Relaxed structures: F-43m GaAs(100) on I4/mmm Ba3In2O6(001)

2 cells of GaAs(100) on 2 of Ba3In2O6(001), with [001] along [1-10]; the film is strained by +5.0% and +5.0% in the plane and −4.5% along its normal. The learned potential PET-MAD placed the film on the substrate, for up to three pairs of terminations. DFT then relaxed up to 6 Å on each side of the interface, with the rest of the substrate held and the rest of the film rigid, and the same atoms of each slab alone.

The strained slab of F-43m GaAs(100) alone (16 As and 16 Ga atoms), relaxed in r2SCAN+rVV10:
32
Lattice="4.1927 4.1927 0 -4.1927 4.1927 0 0 0 33.6" pbc="T T F"
Ga -1.731 2.1 7.126
As 2.462 3.994 7.225
As -1.731 4.4 7.224
Ga -3.828 4.196 8.685
Ga 0.365 4.196 8.685
As 0.375 2.1 10.064
As 0.354 6.293 10.064
Ga -1.732 2.1 11.403
Ga -1.732 6.293 11.414
As -1.734 4.196 12.755
As 2.459 4.196 12.755
Ga -3.83 4.196 14.104
Ga 0.363 4.196 14.104
As 0.363 2.1 15.452
As 0.363 6.292 15.452
Ga -1.734 2.1 16.801
Ga -1.734 6.292 16.801
As -1.734 4.196 18.149
As 2.459 4.196 18.149
Ga -3.83 4.196 19.497
Ga 0.363 4.196 19.497
As 0.363 2.1 20.846
As 0.363 6.292 20.846
Ga -1.734 2.1 22.194
Ga -1.734 6.292 22.194
As -1.735 4.19 23.534
As 2.459 4.205 23.537
Ga -3.83 4.201 24.919
Ga 0.36 4.197 24.918
As 0.157 2.105 26.363
Ga -1.732 6.296 26.435
As 0.572 6.297 26.363

The interface (16 As, 18 Ba, 16 Ga, 12 In and 36 O atoms), relaxed in r2SCAN+rVV10:
98
Lattice="4.1927 4.1927 0 -4.1927 4.1927 0 0 0 67.2" pbc="T T F"
O -2.101 2.101 6.853
O 2.092 2.101 6.853
Ba 0.002 4.19 7.175
Ba 0.002 8.383 7.175
In -2.096 2.098 8.913
In 2.096 2.098 8.913
O -0.001 2.096 9.31
O -2.097 4.193 9.313
O 2.096 4.193 9.313
O -0.001 6.288 9.31
Ba -0.001 4.191 11.121
Ba 4.192 4.191 11.121
O 0 2.096 12.935
O -2.096 4.193 12.935
O 2.096 4.193 12.935
O 0 6.289 12.935
In -2.096 2.096 13.329
In 2.096 2.096 13.329
Ba 0 0 15.073
Ba 0 4.193 15.073
O -2.096 2.096 15.411
O 2.096 2.096 15.411
O 0 0 17.619
O 0 4.193 17.619
Ba -2.096 2.096 17.957
Ba 2.096 2.096 17.957
In 0 0 19.701
In 0 4.193 19.701
O 0 2.096 20.095
O -2.096 4.193 20.095
O 2.096 4.193 20.095
O 0 6.289 20.095
Ba -2.096 2.096 21.901
Ba 2.096 2.096 21.901
O 0 2.096 23.707
O -2.096 4.193 23.707
O 2.096 4.193 23.707
O 0 6.289 23.707
In 0 0 24.102
In 0 4.193 24.102
Ba -2.096 2.096 25.846
Ba 2.096 2.096 25.846
O 0 0 26.184
O 0 4.193 26.184
O -2.096 2.096 28.392
O 2.096 2.096 28.392
Ba 0 0 28.73
Ba 0 4.193 28.73
In -2.096 2.096 30.474
In 2.096 2.096 30.474
O 0 2.096 30.868
O -2.096 4.193 30.868
O 2.096 4.193 30.868
O 0 6.289 30.868
Ba 0.003 4.199 32.657
Ba -0.005 8.378 32.655
O -0.015 2.103 34.335
O -2.106 4.175 34.407
O 2.11 4.204 34.613
O 0.007 6.265 34.62
In -2.072 2.103 34.775
In -2.117 6.263 34.873
Ba -4.106 4.179 36.642
Ba 0.058 4.121 36.67
O 1.688 2.006 36.869
O -1.981 2.472 36.914
As 2.207 5.788 38.581
Ga -0.11 6.395 39.563
Ga -0.124 2.216 40.023
As -3.939 4.247 41.119
As 0.263 4.356 41.117
Ga -1.852 4.29 42.497
Ga 2.354 4.264 42.501
As -1.856 2.183 43.837
As -1.843 6.373 43.867
Ga 0.248 2.188 45.196
Ga 0.248 6.38 45.196
As -3.944 4.284 46.544
As 0.248 4.284 46.544
Ga -1.848 4.284 47.893
Ga 2.345 4.284 47.893
As -1.848 2.188 49.241
As -1.848 6.38 49.241
Ga 0.248 2.188 50.59
Ga 0.248 6.38 50.59
As -3.944 4.284 51.938
As 0.248 4.284 51.938
Ga -1.848 4.284 53.286
Ga 2.345 4.284 53.286
As -1.848 2.188 54.635
As -1.848 6.38 54.635
Ga 0.223 2.191 55.989
Ga 0.272 6.385 55.984
As -3.946 4.286 57.357
As 0.246 4.29 57.359
Ga 2.345 3.736 58.591
Ga -1.85 4.839 58.593
As -1.886 6.387 60.344

The strained slab of F-43m GaAs(100) alone (16 As and 16 Ga atoms), relaxed in r2SCAN+rVV10:
32
Lattice="4.1927 4.1927 0 -4.1927 4.1927 0 0 0 35.84" pbc="T T F"
As -1.867 2.134 6.825
Ga -0.342 2.192 8.572
Ga 0.801 6.386 8.571
As -3.96 4.287 9.809
As 0.224 4.288 9.808
Ga -1.868 4.305 11.183
Ga 2.324 4.26 11.177
As -1.869 2.185 12.524
As -1.869 6.381 12.544
Ga 0.227 2.188 13.879
Ga 0.227 6.38 13.879
As -3.965 4.284 15.227
As 0.227 4.284 15.227
Ga -1.869 4.284 16.575
Ga 2.324 4.284 16.575
As -1.869 2.188 17.924
As -1.869 6.38 17.924
Ga 0.227 2.188 19.272
Ga 0.227 6.38 19.272
As -3.965 4.284 20.62
As 0.227 4.284 20.62
Ga -1.869 4.284 21.969
Ga 2.324 4.284 21.969
As -1.869 2.188 23.317
As -1.869 6.38 23.317
Ga 0.202 2.191 24.672
Ga 0.251 6.385 24.667
As -3.967 4.286 26.04
As 0.225 4.29 26.042
Ga 2.324 3.736 27.274
Ga -1.871 4.838 27.276
As -1.907 6.387 29.027
